Relaxed structures from a DFT study of these cases:
- MoCl5 adsorbed on a full inhibitor layer of methanethiol (bound by MeSH → CH3S* + ½ H2; 7.8 per nm²) on bare Mo(110)
- the reaction MoCl5 → MoCl4* + Cl* at a full inhibitor layer of methanethiol (bound by MeSH → CH3S* + ½ H2; 7.8 per nm²) on bare Mo(110)
- the reaction [CH3S]* + MoCl5 → Cl* + [CH3S]MoCl4 at a full inhibitor layer of methanethiol (bound by MeSH → CH3S* + ½ H2; 7.8 per nm²) on bare Mo(110)
- MoCl5 adsorbed on a full inhibitor layer of methanethiol (bound by MeSH → CH3S* + ½ H2; 7.8 per nm²), less one molecule per cell, on bare Mo(110)
- the reaction MoCl5 → MoCl4* + Cl* at a full inhibitor layer of methanethiol (bound by MeSH → CH3S* + ½ H2; 7.8 per nm²), less one molecule per cell, on bare Mo(110)

They can include metastable forms and reference structures, such as a clean host or a free molecule. Learned potentials proposed many of the starting structures, and made any amorphous part.

A slab (C12Cl5H36Mo89S12, net moment 2.1 μB), relaxed in r2SCAN+rVV10 with the first 44 atoms held:
154
Lattice="12.9631 0 0 -6.1003 11.8623 0 0 0 27.5" pbc="T T F"
Mo 6.482 0 6
Mo 9.15 0.539 6
Mo 11.819 1.078 6
Mo 1.525 1.618 6
Mo 4.194 2.157 6
Mo 6.863 2.696 6
Mo 9.532 3.235 6
Mo -0.762 3.774 6
Mo 1.906 4.314 6
Mo 4.575 4.853 6
Mo 7.244 5.392 6
Mo -3.05 5.931 6
Mo -0.381 6.47 6
Mo 2.288 7.01 6
Mo 4.957 7.549 6
Mo 7.625 8.088 6
Mo -2.669 8.627 6
Mo 0 9.166 6
Mo 2.669 9.706 6
Mo 5.338 10.245 6
Mo -4.957 10.784 6
Mo -2.288 11.323 6
Mo 0 0 8.223
Mo 2.669 0.539 8.223
Mo 5.338 1.078 8.223
Mo 8.007 1.618 8.223
Mo 10.676 2.157 8.223
Mo 0.381 2.696 8.223
Mo 3.05 3.235 8.223
Mo 5.719 3.774 8.223
Mo 8.388 4.314 8.223
Mo -1.906 4.853 8.223
Mo 0.763 5.392 8.223
Mo 3.431 5.931 8.223
Mo 6.1 6.47 8.223
Mo 8.769 7.01 8.223
Mo -1.525 7.549 8.223
Mo 1.144 8.088 8.223
Mo 3.813 8.627 8.223
Mo 6.482 9.166 8.223
Mo -3.813 9.706 8.223
Mo -1.144 10.245 8.223
Mo 1.525 10.784 8.223
Mo 4.194 11.323 8.223
Mo 11.838 1.053 10.422
Mo 1.528 1.61 10.435
Mo 4.181 2.155 10.438
Mo 9.516 3.244 10.392
Mo 1.864 4.318 10.439
Mo 4.606 4.837 10.418
Mo 7.233 5.431 10.45
Mo 2.305 6.988 10.419
Mo 4.959 7.542 10.436
Mo 7.613 8.086 10.438
Mo -0.014 9.175 10.394
Mo 5.299 10.247 10.445
Mo -4.924 10.768 10.412
Mo -2.296 11.364 10.445
Mo 6.528 0.006 10.478
Mo 9.155 0.543 10.534
Mo 6.856 2.656 10.457
Mo -0.755 3.763 10.495
Mo -3.004 5.938 10.478
Mo -0.376 6.474 10.536
Mo -2.67 8.585 10.452
Mo 2.678 9.694 10.498
Mo 0.01 0.004 12.518
Mo 3.034 3.219 12.527
Mo 8.315 4.324 12.47
Mo 3.434 5.942 12.511
Mo 6.475 9.147 12.531
Mo -1.214 10.26 12.474
Mo 10.712 2.145 12.65
Mo 5.673 3.826 12.631
Mo -3.839 9.752 12.612
Mo 8.064 1.723 12.733
Mo 0.361 2.727 12.667
Mo -2.005 4.842 12.713
Mo -1.467 7.653 12.733
Mo 1.181 8.079 12.66
Mo 3.797 8.655 12.671
Mo 1.433 10.777 12.707
Mo 2.653 0.497 12.763
Mo 5.364 1.125 12.77
Mo 0.788 5.316 12.797
Mo 6.093 6.42 12.768
Mo 8.796 7.064 12.771
Mo 4.219 11.244 12.797
S 11.68 0.733 14.341
S 9.4 3.25 14.321
S 2.157 6.658 14.346
S -0.16 9.169 14.329
S 3.806 1.955 14.386
S 7.221 7.852 14.389
S 7.012 0.505 14.46
S -2.525 6.442 14.455
S 5.38 5.04 14.737
S -4.217 10.969 14.684
S 0.103 3.965 14.769
S 3.536 9.896 14.774
H -1.938 11.046 15.532
H 7.661 5.168 15.578
H 2.371 4.049 15.68
H 5.816 10.005 15.67
C 6.74 4.706 15.929
H 6.873 3.627 15.971
C 1.402 3.707 16.041
C 4.849 9.666 16.037
C -2.918 10.839 15.96
C 11.975 0.877 16.133
C 9.757 3.221 16.123
C 2.415 6.795 16.149
C 0.147 9.14 16.136
C 7.388 0.616 16.245
C 4.167 2.035 16.173
H 10.768 3.605 16.247
C -2.175 6.579 16.239
C 7.486 7.812 16.193
H -0.754 1.916 16.35
H 1.438 2.64 16.254
H 4.891 8.602 16.257
H 1.146 9.546 16.288
H 8.393 0.209 16.364
H 12.822 0.235 16.371
H 4.9 1.274 16.416
H 4.556 3.035 16.361
H 3.259 6.149 16.388
H -1.165 6.193 16.38
H 8.321 7.156 16.411
H 2.645 7.835 16.37
H -2.948 9.836 16.389
H 9.683 2.198 16.477
H 0.089 8.114 16.482
H 7.707 8.826 16.52
H 7.341 1.654 16.567
H 9.031 3.85 16.631
H -2.257 7.614 16.566
H -0.605 9.742 16.642
H 11.09 0.553 16.676
H 1.519 6.472 16.672
H 6.584 7.452 16.68
H -3.149 11.578 16.729
H 6.672 0.019 16.807
H 3.265 1.872 16.758
H -2.879 5.966 16.799
H 6.464 5.085 16.914
H 4.575 10.205 16.944
H 1.119 4.231 16.954
Cl 7.501 10.523 18.371
Cl -1.166 11.436 18.762
Cl -2.855 8.617 19.001
Cl 2.21 1.421 19.065
Mo -3.377 10.947 19.301
Cl -3.571 10.877 21.518

A slab (C12Cl5H36Mo89S12, net moment 2.1 μB), relaxed in r2SCAN+rVV10 with the first 44 atoms held:
154
Lattice="12.9631 0 0 -6.1003 11.8623 0 0 0 27.5" pbc="T T F"
Mo 6.482 0 6
Mo 9.15 0.539 6
Mo 11.819 1.078 6
Mo 1.525 1.618 6
Mo 4.194 2.157 6
Mo 6.863 2.696 6
Mo 9.532 3.235 6
Mo -0.762 3.774 6
Mo 1.906 4.314 6
Mo 4.575 4.853 6
Mo 7.244 5.392 6
Mo -3.05 5.931 6
Mo -0.381 6.47 6
Mo 2.288 7.01 6
Mo 4.957 7.549 6
Mo 7.625 8.088 6
Mo -2.669 8.627 6
Mo 0 9.166 6
Mo 2.669 9.706 6
Mo 5.338 10.245 6
Mo -4.957 10.784 6
Mo -2.288 11.323 6
Mo 0 0 8.223
Mo 2.669 0.539 8.223
Mo 5.338 1.078 8.223
Mo 8.007 1.618 8.223
Mo 10.676 2.157 8.223
Mo 0.381 2.696 8.223
Mo 3.05 3.235 8.223
Mo 5.719 3.774 8.223
Mo 8.388 4.314 8.223
Mo -1.906 4.853 8.223
Mo 0.763 5.392 8.223
Mo 3.431 5.931 8.223
Mo 6.1 6.47 8.223
Mo 8.769 7.01 8.223
Mo -1.525 7.549 8.223
Mo 1.144 8.088 8.223
Mo 3.813 8.627 8.223
Mo 6.482 9.166 8.223
Mo -3.813 9.706 8.223
Mo -1.144 10.245 8.223
Mo 1.525 10.784 8.223
Mo 4.194 11.323 8.223
Mo 6.507 0.006 10.443
Mo 11.849 1.073 10.428
Mo 4.169 2.154 10.442
Mo 9.509 3.243 10.411
Mo 1.86 4.317 10.443
Mo 4.605 4.832 10.414
Mo -3.025 5.937 10.443
Mo 2.314 7.007 10.423
Mo 7.599 8.085 10.44
Mo -0.022 9.174 10.414
Mo 5.294 10.247 10.449
Mo -4.926 10.763 10.407
Mo 9.169 0.558 10.511
Mo 1.525 1.615 10.456
Mo 6.852 2.661 10.456
Mo -0.748 3.763 10.496
Mo 7.239 5.421 10.465
Mo -0.363 6.488 10.512
Mo 4.956 7.547 10.454
Mo -2.675 8.589 10.451
Mo 2.683 9.694 10.498
Mo -2.29 11.354 10.459
Mo 8.345 4.296 12.526
Mo 3.44 5.89 12.489
Mo -1.185 10.232 12.531
Mo 6.881 11.809 12.499
Mo 3.039 3.217 12.556
Mo 5.681 3.82 12.615
Mo -1.932 4.911 12.58
Mo 6.477 9.144 12.559
Mo -3.834 9.742 12.591
Mo 1.503 10.84 12.579
Mo 7.992 1.646 12.748
Mo 10.604 2.226 12.693
Mo 0.31 2.754 12.749
Mo 0.843 5.416 12.729
Mo 1.071 8.156 12.704
Mo 4.277 11.347 12.728
Mo 2.649 0.475 12.757
Mo 5.337 1.093 12.764
Mo 6.085 6.4 12.76
Mo 8.767 7.03 12.769
Mo -1.539 7.582 12.751
Mo 3.743 8.68 12.752
S 12.025 1.133 14.303
S 2.486 7.051 14.305
S 6.908 0.337 14.446
S 3.774 1.901 14.389
S 9.145 3.02 14.411
S -2.626 6.271 14.444
S 7.191 7.807 14.392
S -0.406 8.952 14.421
S 5.358 4.997 14.731
S -4.234 10.925 14.667
S 0.185 4.228 14.767
S 3.608 10.158 14.76
H 2.487 4.28 15.593
H 7.621 5.04 15.641
H 5.912 10.235 15.589
H -1.981 10.943 15.598
C 1.521 3.976 15.996
C 6.662 4.652 15.979
C 4.947 9.923 15.987
C -2.985 10.781 15.989
C 12.314 1.185 16.101
H 6.727 3.569 16.074
C 2.716 7.117 16.112
C 7.176 0.464 16.246
C 4.066 1.978 16.183
C 9.564 2.851 16.187
C 7.356 7.756 16.204
C -0.101 8.762 16.215
H 4.98 8.869 16.246
H 0.31 0.7 16.276
H 1.54 2.922 16.258
H 10.491 3.401 16.341
C -2.426 6.382 16.252
H 3.659 6.606 16.312
H 8.173 0.062 16.428
H 9.696 1.799 16.42
H -0.63 2.225 16.415
H 4.448 2.977 16.391
H 0.054 7.71 16.431
H 2.753 8.162 16.41
H 0.795 9.339 16.444
H -3.069 9.788 16.432
H 4.782 1.214 16.461
H -1.428 6.001 16.471
H 8.154 7.074 16.471
H 11.531 0.634 16.611
H 7.1 1.498 16.573
H 1.895 6.6 16.597
H -2.547 7.404 16.605
H 6.414 7.419 16.63
H 7.586 8.762 16.55
H 3.14 1.817 16.729
H 9.795 5.737 16.721
H -3.217 11.539 16.739
H 8.762 3.278 16.786
H -0.95 9.146 16.779
H 0.331 11.715 16.756
H 1.278 4.542 16.896
H 6.378 5.089 16.938
H 4.704 10.492 16.885
Cl 7.38 10.569 18.302
Cl -1.277 11.274 18.794
Cl -3.092 8.533 18.974
Cl 2.179 1.38 19.085
Mo -3.512 10.884 19.297
Cl -3.755 10.788 21.508

A slab (C12H36Mo88S12), relaxed in r2SCAN+rVV10 with the first 44 atoms held:
148
Lattice="12.9631 0 0 -6.1003 11.8623 0 0 0 25" pbc="T T F"
Mo 6.482 0 6
Mo 9.15 0.539 6
Mo 11.819 1.078 6
Mo 1.525 1.618 6
Mo 4.194 2.157 6
Mo 6.863 2.696 6
Mo 9.532 3.235 6
Mo -0.762 3.774 6
Mo 1.906 4.314 6
Mo 4.575 4.853 6
Mo 7.244 5.392 6
Mo -3.05 5.931 6
Mo -0.381 6.47 6
Mo 2.288 7.01 6
Mo 4.957 7.549 6
Mo 7.625 8.088 6
Mo -2.669 8.627 6
Mo 0 9.166 6
Mo 2.669 9.706 6
Mo 5.338 10.245 6
Mo -4.957 10.784 6
Mo -2.288 11.323 6
Mo 0 0 8.223
Mo 2.669 0.539 8.223
Mo 5.338 1.078 8.223
Mo 8.007 1.618 8.223
Mo 10.676 2.157 8.223
Mo 0.381 2.696 8.223
Mo 3.05 3.235 8.223
Mo 5.719 3.774 8.223
Mo 8.388 4.314 8.223
Mo -1.906 4.853 8.223
Mo 0.763 5.392 8.223
Mo 3.431 5.931 8.223
Mo 6.1 6.47 8.223
Mo 8.769 7.01 8.223
Mo -1.525 7.549 8.223
Mo 1.144 8.088 8.223
Mo 3.813 8.627 8.223
Mo 6.482 9.166 8.223
Mo -3.813 9.706 8.223
Mo -1.144 10.245 8.223
Mo 1.525 10.784 8.223
Mo 4.194 11.323 8.223
Mo 11.836 1.056 10.416
Mo 1.529 1.61 10.436
Mo 4.186 2.153 10.441
Mo 9.516 3.241 10.393
Mo 1.87 4.316 10.442
Mo 4.61 4.838 10.42
Mo 2.304 6.987 10.417
Mo 4.961 7.542 10.436
Mo 7.617 8.084 10.442
Mo -0.016 9.173 10.393
Mo 5.302 10.248 10.443
Mo -4.922 10.769 10.42
Mo 6.525 0.004 10.473
Mo 9.156 0.544 10.531
Mo 6.86 2.657 10.457
Mo -0.756 3.764 10.496
Mo 7.232 5.432 10.452
Mo -3.007 5.935 10.473
Mo -0.376 6.475 10.531
Mo -2.672 8.588 10.457
Mo 2.675 9.695 10.496
Mo -2.3 11.363 10.452
Mo 0.009 0.018 12.512
Mo 3.04 3.22 12.526
Mo 8.318 4.321 12.478
Mo 3.441 5.949 12.512
Mo 6.472 9.151 12.526
Mo -1.214 10.252 12.479
Mo 5.684 3.83 12.634
Mo -3.848 9.761 12.634
Mo 8.051 1.702 12.733
Mo 10.713 2.139 12.657
Mo 0.37 2.726 12.663
Mo -1.995 4.842 12.683
Mo -1.481 7.633 12.733
Mo 1.182 8.069 12.657
Mo 3.801 8.657 12.663
Mo 1.436 10.773 12.684
Mo 2.657 0.493 12.777
Mo 5.368 1.128 12.76
Mo 0.786 5.311 12.793
Mo 6.088 6.424 12.777
Mo 8.799 7.059 12.76
Mo 4.217 11.242 12.793
S 11.684 0.714 14.339
S 9.378 3.228 14.321
S 2.152 6.645 14.339
S -0.153 9.159 14.321
S 3.811 1.944 14.38
S 7.243 7.875 14.38
S 7.012 0.47 14.475
S -2.52 6.401 14.475
S 0.112 3.954 14.78
S 5.371 5.038 14.756
S 3.544 9.885 14.78
S -4.161 10.97 14.756
H 2.403 4.034 15.643
H 7.667 5.178 15.553
H 5.835 9.965 15.642
H -1.865 11.109 15.55
C 6.746 4.749 15.945
C -2.785 10.681 15.945
C 1.443 3.684 16.02
H 6.871 3.672 16.049
C 4.875 9.615 16.019
C 11.941 0.849 16.146
C 9.798 3.3 16.113
C 2.41 6.78 16.146
C 0.266 9.231 16.113
H -2.661 9.604 16.051
C 7.504 0.693 16.233
C 4.138 1.939 16.191
H 1.49 2.612 16.202
H 10.82 3.674 16.174
C -2.027 6.625 16.232
C 7.57 7.869 16.191
H 4.923 8.543 16.201
H 1.288 9.606 16.174
H 8.529 0.327 16.303
H -1 6.262 16.302
H 12.775 0.188 16.384
H 4.967 1.265 16.384
H -0.772 1.885 16.364
H 3.244 6.12 16.384
H 8.399 7.197 16.384
H 2.66 7.816 16.363
H 7.441 1.745 16.503
H 9.723 2.303 16.536
H 4.394 2.963 16.463
H -2.092 7.676 16.503
H 0.192 8.235 16.536
H 7.824 8.893 16.464
H 9.096 3.972 16.602
H -0.436 9.903 16.602
H 11.036 0.542 16.667
H 3.246 1.61 16.717
H 1.505 6.473 16.668
H 6.678 7.539 16.716
H 6.854 0.095 16.871
H 1.181 4.199 16.947
H 6.494 5.187 16.913
H -2.674 6.024 16.871
H 4.614 10.129 16.947
H -3.037 11.122 16.912

A slab (C12H36Mo88S12), relaxed in r2SCAN+rVV10 with the first 44 atoms held:
148
Lattice="12.9631 0 0 -6.1003 11.8623 0 0 0 25" pbc="T T F"
Mo 6.482 0 6
Mo 9.15 0.539 6
Mo 11.819 1.078 6
Mo 1.525 1.618 6
Mo 4.194 2.157 6
Mo 6.863 2.696 6
Mo 9.532 3.235 6
Mo -0.762 3.774 6
Mo 1.906 4.314 6
Mo 4.575 4.853 6
Mo 7.244 5.392 6
Mo -3.05 5.931 6
Mo -0.381 6.47 6
Mo 2.288 7.01 6
Mo 4.957 7.549 6
Mo 7.625 8.088 6
Mo -2.669 8.627 6
Mo 0 9.166 6
Mo 2.669 9.706 6
Mo 5.338 10.245 6
Mo -4.957 10.784 6
Mo -2.288 11.323 6
Mo 0 0 8.223
Mo 2.669 0.539 8.223
Mo 5.338 1.078 8.223
Mo 8.007 1.618 8.223
Mo 10.676 2.157 8.223
Mo 0.381 2.696 8.223
Mo 3.05 3.235 8.223
Mo 5.719 3.774 8.223
Mo 8.388 4.314 8.223
Mo -1.906 4.853 8.223
Mo 0.763 5.392 8.223
Mo 3.431 5.931 8.223
Mo 6.1 6.47 8.223
Mo 8.769 7.01 8.223
Mo -1.525 7.549 8.223
Mo 1.144 8.088 8.223
Mo 3.813 8.627 8.223
Mo 6.482 9.166 8.223
Mo -3.813 9.706 8.223
Mo -1.144 10.245 8.223
Mo 1.525 10.784 8.223
Mo 4.194 11.323 8.223
Mo 11.85 1.047 10.391
Mo 1.541 1.596 10.411
Mo 4.182 2.145 10.417
Mo 9.52 3.252 10.431
Mo 1.862 4.325 10.428
Mo 4.609 4.847 10.439
Mo 2.303 6.986 10.414
Mo 4.951 7.548 10.406
Mo 7.614 8.093 10.421
Mo -0.006 9.169 10.4
Mo 5.301 10.254 10.432
Mo -4.908 10.773 10.425
Mo 9.15 0.543 10.517
Mo 6.865 2.7 10.536
Mo -0.761 3.761 10.481
Mo 7.213 5.443 10.467
Mo -3.029 5.914 10.496
Mo -0.384 6.469 10.525
Mo -2.675 8.585 10.473
Mo 2.669 9.691 10.489
Mo -2.301 11.35 10.451
Mo 0.426 11.857 10.456
Mo 0.03 0.051 12.505
Mo 2.965 3.242 12.485
Mo 3.456 5.963 12.529
Mo 6.457 9.19 12.479
Mo -1.209 10.234 12.49
Mo 10.839 1.993 12.607
Mo 0.404 2.725 12.64
Mo 3.819 8.641 12.649
Mo 2.717 0.541 12.747
Mo 5.422 0.995 12.714
Mo 8.127 1.716 12.68
Mo 5.541 3.651 12.712
Mo 8.107 4.528 12.695
Mo -2.011 4.812 12.662
Mo 8.837 7.094 12.748
Mo -1.457 7.638 12.734
Mo 1.216 7.998 12.674
Mo -3.86 9.786 12.681
Mo 1.449 10.753 12.694
Mo 0.76 5.305 12.796
Mo 6.085 6.518 12.776
Mo 4.219 11.189 12.808
S 9.533 3.25 14.085
S 4.055 2.161 14.305
S 7.341 8.048 14.347
S -0.058 9.191 14.307
S 7.112 0.503 14.427
S 11.686 0.617 14.38
S 2.154 6.568 14.374
S 6.514 4.893 14.479
S -2.496 6.395 14.46
S 0.081 3.903 14.775
S 3.538 9.821 14.79
S -4.043 11.108 14.784
H 2.361 3.969 15.611
H -1.73 11.23 15.557
H 5.824 9.908 15.675
C 9.684 3.338 15.897
H -2.49 9.673 15.935
C -2.639 10.752 15.922
C 1.422 3.568 15.986
C 4.868 9.529 16.029
C 4.226 2.083 16.139
H 1.503 2.487 16.092
H 10.697 3.678 16.11
C 0.308 9.204 16.111
C 7.481 0.621 16.229
C 11.835 0.791 16.198
C -2.013 6.588 16.225
C 2.319 6.675 16.2
C 7.711 7.994 16.159
H 4.932 8.451 16.174
H 1.343 9.531 16.21
H 9.512 2.352 16.316
H 8.944 4.05 16.258
C 6.352 4.758 16.307
H -0.993 6.211 16.301
H 8.462 7.227 16.316
H 8.472 0.185 16.365
H 5.186 1.633 16.37
H -0.881 1.831 16.403
H 2.62 7.692 16.442
H 8.09 8.979 16.432
H 12.645 0.134 16.515
H 3.413 1.471 16.52
H 7.466 1.665 16.538
H 4.158 3.091 16.539
H 3.093 5.967 16.492
H -2.069 7.638 16.505
H 0.175 8.201 16.502
H 6.514 3.725 16.613
H 5.345 5.078 16.576
H -0.379 9.892 16.597
H 10.896 0.508 16.671
H 1.375 6.416 16.677
H 6.801 7.772 16.71
H 6.745 0.048 16.792
H 7.085 5.412 16.778
H -2.674 5.992 16.854
H -2.887 11.102 16.927
H 1.169 4.017 16.95
H 4.589 10.008 16.971

A slab (C12Cl5H36Mo89S12, net moment 2.9 μB), relaxed in r2SCAN+rVV10 with the first 44 atoms held:
154
Lattice="12.9631 0 0 -6.1003 11.8623 0 0 0 27.5" pbc="T T F"
Mo 6.482 0 6
Mo 9.15 0.539 6
Mo 11.819 1.078 6
Mo 1.525 1.618 6
Mo 4.194 2.157 6
Mo 6.863 2.696 6
Mo 9.532 3.235 6
Mo -0.762 3.774 6
Mo 1.906 4.314 6
Mo 4.575 4.853 6
Mo 7.244 5.392 6
Mo -3.05 5.931 6
Mo -0.381 6.47 6
Mo 2.288 7.01 6
Mo 4.957 7.549 6
Mo 7.625 8.088 6
Mo -2.669 8.627 6
Mo 0 9.166 6
Mo 2.669 9.706 6
Mo 5.338 10.245 6
Mo -4.957 10.784 6
Mo -2.288 11.323 6
Mo 0 0 8.223
Mo 2.669 0.539 8.223
Mo 5.338 1.078 8.223
Mo 8.007 1.618 8.223
Mo 10.676 2.157 8.223
Mo 0.381 2.696 8.223
Mo 3.05 3.235 8.223
Mo 5.719 3.774 8.223
Mo 8.388 4.314 8.223
Mo -1.906 4.853 8.223
Mo 0.763 5.392 8.223
Mo 3.431 5.931 8.223
Mo 6.1 6.47 8.223
Mo 8.769 7.01 8.223
Mo -1.525 7.549 8.223
Mo 1.144 8.088 8.223
Mo 3.813 8.627 8.223
Mo 6.482 9.166 8.223
Mo -3.813 9.706 8.223
Mo -1.144 10.245 8.223
Mo 1.525 10.784 8.223
Mo 4.194 11.323 8.223
Mo 11.854 1.041 10.376
Mo 1.543 1.596 10.407
Mo 4.179 2.157 10.421
Mo 9.522 3.247 10.415
Mo 1.865 4.336 10.43
Mo 7.221 5.426 10.437
Mo 4.947 7.53 10.447
Mo 7.619 8.079 10.418
Mo 0 9.174 10.398
Mo 5.302 10.25 10.418
Mo -4.899 10.772 10.423
Mo -2.302 11.356 10.45
Mo 6.522 -0.001 10.452
Mo 9.15 0.54 10.515
Mo 6.855 2.697 10.53
Mo -0.769 3.749 10.451
Mo 4.604 4.871 10.49
Mo -3.019 5.913 10.474
Mo -0.379 6.476 10.51
Mo 2.318 6.992 10.472
Mo -2.67 8.589 10.471
Mo 2.679 9.701 10.496
Mo 0.032 0.04 12.495
Mo 2.955 3.261 12.499
Mo 6.483 9.233 12.453
Mo -1.213 10.244 12.489
Mo 10.837 2.002 12.586
Mo 0.393 2.686 12.622
Mo 8.151 4.509 12.632
Mo 2.734 0.555 12.745
Mo 5.437 0.986 12.728
Mo 8.13 1.726 12.672
Mo 5.538 3.661 12.72
Mo -2.014 4.807 12.654
Mo 0.664 5.24 12.743
Mo 3.371 5.951 12.686
Mo 8.893 7.069 12.714
Mo -1.443 7.647 12.717
Mo 1.215 8.061 12.676
Mo 3.864 8.689 12.713
Mo -3.866 9.777 12.705
Mo 1.435 10.762 12.698
Mo 4.233 11.229 12.783
Mo 6.223 6.511 12.885
S 9.54 3.23 14.084
S 4.068 2.177 14.295
S 7.493 8.161 14.306
S -0.101 9.219 14.319
S 7.104 0.525 14.423
S 11.709 0.659 14.37
S -2.479 6.392 14.444
S 1.745 6.495 14.379
S 6.661 4.785 14.484
Cl 4.557 7.019 14.601
S 0.038 3.816 14.754
S 3.451 10.014 14.769
S -4.064 11.171 14.767
H 2.317 3.908 15.579
H 5.764 9.982 15.612
H -1.786 11.297 15.625
C 9.666 3.335 15.892
C 1.39 3.473 15.944
H 1.493 2.39 16.003
H -2.581 9.758 16.02
C 4.774 9.808 16.029
C -2.714 10.838 15.965
C 4.259 2.194 16.119
H 10.689 3.631 16.121
C 7.665 8.115 16.121
C 0.219 9.232 16.12
C 7.403 0.624 16.23
C 11.833 0.892 16.178
H 8.957 4.084 16.231
C -2.102 6.583 16.229
C 1.995 6.569 16.191
H -0.794 1.913 16.341
H 9.438 2.365 16.322
C 6.505 4.845 16.306
H 1.257 9.528 16.261
H 8.366 0.149 16.42
H 5.213 1.74 16.363
H -1.102 6.175 16.376
H 8.473 7.435 16.37
H 4.698 8.794 16.42
H 7.41 1.667 16.54
H 4.223 3.228 16.455
H 2.773 5.859 16.457
H -2.141 7.636 16.5
H 2.317 7.574 16.456
H 0.046 8.242 16.525
H 7.882 9.125 16.463
H 12.559 0.176 16.563
H 10.86 0.733 16.637
H 3.444 1.625 16.558
H 5.528 5.261 16.552
H 6.725 7.779 16.557
H -0.452 9.945 16.589
H 6.602 3.836 16.704
H 7.277 5.493 16.716
H 1.063 6.315 16.691
H 6.632 0.073 16.766
H -2.818 6.015 16.821
H 4.569 10.534 16.821
H 1.134 3.876 16.925
H -3.01 11.214 16.946
Cl 4.88 7.211 18.463
Cl 2.429 9.846 18.61
Cl 6.954 10.257 18.727
Mo 4.741 9.458 19.062
Cl 4.676 9.607 21.321

A slab (C12Cl5H36Mo89S12, net moment 3 μB), relaxed in r2SCAN+rVV10 with the first 44 atoms held:
154
Lattice="12.9631 0 0 -6.1003 11.8623 0 0 0 27.5" pbc="T T F"
Mo 6.482 0 6
Mo 9.15 0.539 6
Mo 11.819 1.078 6
Mo 1.525 1.618 6
Mo 4.194 2.157 6
Mo 6.863 2.696 6
Mo 9.532 3.235 6
Mo -0.762 3.774 6
Mo 1.906 4.314 6
Mo 4.575 4.853 6
Mo 7.244 5.392 6
Mo -3.05 5.931 6
Mo -0.381 6.47 6
Mo 2.288 7.01 6
Mo 4.957 7.549 6
Mo 7.625 8.088 6
Mo -2.669 8.627 6
Mo 0 9.166 6
Mo 2.669 9.706 6
Mo 5.338 10.245 6
Mo -4.957 10.784 6
Mo -2.288 11.323 6
Mo 0 0 8.223
Mo 2.669 0.539 8.223
Mo 5.338 1.078 8.223
Mo 8.007 1.618 8.223
Mo 10.676 2.157 8.223
Mo 0.381 2.696 8.223
Mo 3.05 3.235 8.223
Mo 5.719 3.774 8.223
Mo 8.388 4.314 8.223
Mo -1.906 4.853 8.223
Mo 0.763 5.392 8.223
Mo 3.431 5.931 8.223
Mo 6.1 6.47 8.223
Mo 8.769 7.01 8.223
Mo -1.525 7.549 8.223
Mo 1.144 8.088 8.223
Mo 3.813 8.627 8.223
Mo 6.482 9.166 8.223
Mo -3.813 9.706 8.223
Mo -1.144 10.245 8.223
Mo 1.525 10.784 8.223
Mo 4.194 11.323 8.223
Mo 11.854 1.041 10.376
Mo 1.543 1.595 10.407
Mo 4.18 2.157 10.421
Mo 9.523 3.247 10.414
Mo 1.864 4.335 10.429
Mo 7.222 5.427 10.437
Mo 4.948 7.529 10.445
Mo 7.619 8.08 10.419
Mo 0 9.175 10.397
Mo 5.302 10.249 10.417
Mo -4.899 10.772 10.424
Mo 6.523 -0.001 10.454
Mo 9.15 0.539 10.516
Mo 6.856 2.698 10.53
Mo -0.77 3.749 10.45
Mo 4.604 4.871 10.489
Mo -3.02 5.914 10.477
Mo -0.38 6.476 10.509
Mo 2.318 6.992 10.47
Mo -2.671 8.589 10.474
Mo 2.678 9.701 10.495
Mo -2.302 11.355 10.451
Mo 0.029 0.039 12.494
Mo 2.954 3.26 12.497
Mo 6.485 9.232 12.455
Mo -1.212 10.245 12.489
Mo 10.839 2.002 12.586
Mo 0.393 2.685 12.621
Mo 8.152 4.51 12.633
Mo 2.734 0.557 12.744
Mo 5.437 0.986 12.726
Mo 8.132 1.728 12.672
Mo 5.538 3.662 12.718
Mo -2.015 4.807 12.656
Mo 0.663 5.238 12.741
Mo 3.371 5.95 12.684
Mo 8.89 7.073 12.724
Mo -1.442 7.649 12.718
Mo 1.213 8.059 12.673
Mo 3.864 8.685 12.709
Mo -3.867 9.777 12.709
Mo 1.432 10.761 12.704
Mo 4.232 11.227 12.779
Mo 6.223 6.514 12.886
S 9.542 3.229 14.084
S 4.076 2.186 14.294
S 7.487 8.17 14.321
S -0.09 9.224 14.321
S 7.105 0.531 14.424
S 11.708 0.651 14.371
S -2.478 6.395 14.443
S 1.743 6.492 14.374
S 6.664 4.787 14.478
Cl 4.554 7.02 14.593
S 0.042 3.813 14.755
S 3.44 10.007 14.755
S -4.052 11.176 14.771
H 2.322 3.909 15.576
H 5.722 9.956 15.596
H -1.761 11.302 15.598
C 9.684 3.309 15.892
C 1.399 3.467 15.939
H 1.509 2.384 15.987
H -2.563 9.776 16.035
C 4.736 9.805 16.028
C -2.688 10.855 15.959
C 4.284 2.227 16.116
H 10.702 3.625 16.115
C 7.622 8.156 16.146
C 0.231 9.228 16.123
C 7.416 0.618 16.231
C 11.864 0.871 16.179
C -2.127 6.582 16.233
C 1.994 6.561 16.184
H -0.761 1.892 16.344
H 9.487 2.325 16.306
H 8.96 4.032 16.256
C 6.553 4.856 16.299
H 1.273 9.508 16.261
H 8.376 0.131 16.409
H 5.244 1.782 16.354
H 4.246 3.265 16.44
H -1.134 6.164 16.398
H 8.445 7.504 16.423
H 12.601 0.152 16.536
H 7.44 1.659 16.546
H 2.77 5.85 16.451
H -2.159 7.636 16.503
H 2.325 7.562 16.451
H 0.045 8.238 16.525
H 4.647 8.809 16.456
H 7.812 9.18 16.466
H 3.477 1.659 16.57
H 5.595 5.298 16.573
H 6.682 7.807 16.572
H -0.432 9.949 16.593
H 10.905 0.699 16.661
H 6.639 3.848 16.701
H 7.35 5.49 16.683
H 1.06 6.311 16.683
H 6.638 0.077 16.766
H -2.859 6.022 16.813
H 4.544 10.517 16.823
H 1.144 3.86 16.924
H -2.964 11.256 16.936
Cl 4.752 6.971 18.437
Cl 2.517 9.695 18.659
Cl 6.379 10.019 18.973
Mo 4.45 8.995 19.73
Cl 4.163 9.947 21.818
